Relaxed surfaces of NWRe2 (P-6m2)

Miller indices refer to the conventional cell with roughly a = 2.8 Å, c = 14.4 Å. A slab's termination, or an adsorbate's site, needn't be the most stable one. Unless it was free, the lattice is the bulk crystal's, which may come from another functional.

A (0001) slab (4 N, 8 Re and 4 W atoms), relaxed in PBEsol:
16
Lattice="2.8218 0 0 0 4.8874 0 0 0 29.0928" pbc="T T F"
N 1.411 0.717 7.706
Re 0 1.672 8.716
Re 1.411 4.029 8.794
Re 1.411 0.804 10.848
Re 0 3.308 10.918
W 0 1.646 13.138
W 1.411 4.09 13.117
N 1.411 0.833 14.549
N 0 3.276 14.544
W 0 1.647 15.976
W 1.411 4.09 15.955
Re 1.411 0.864 18.175
Re 0 3.247 18.245
Re 0 1.585 20.299
Re 1.411 4.116 20.377
N 0 3.161 21.386

A (0001) slab (2 N, 4 Re and 2 W atoms), relaxed in PBEsol with the first 3 atoms held:
8
Lattice="2.8218 0 0 -1.4109 2.4437 0 0 0 27.6935" pbc="T T F"
W 0 1.629 13.135
N 1.411 0.815 14.546
W 0 1.629 15.958
N 1.411 0.815 7.654
Re 0 1.629 8.73
Re 1.411 0.815 10.93
Re 1.411 0.815 18.244
Re 0 1.629 20.296
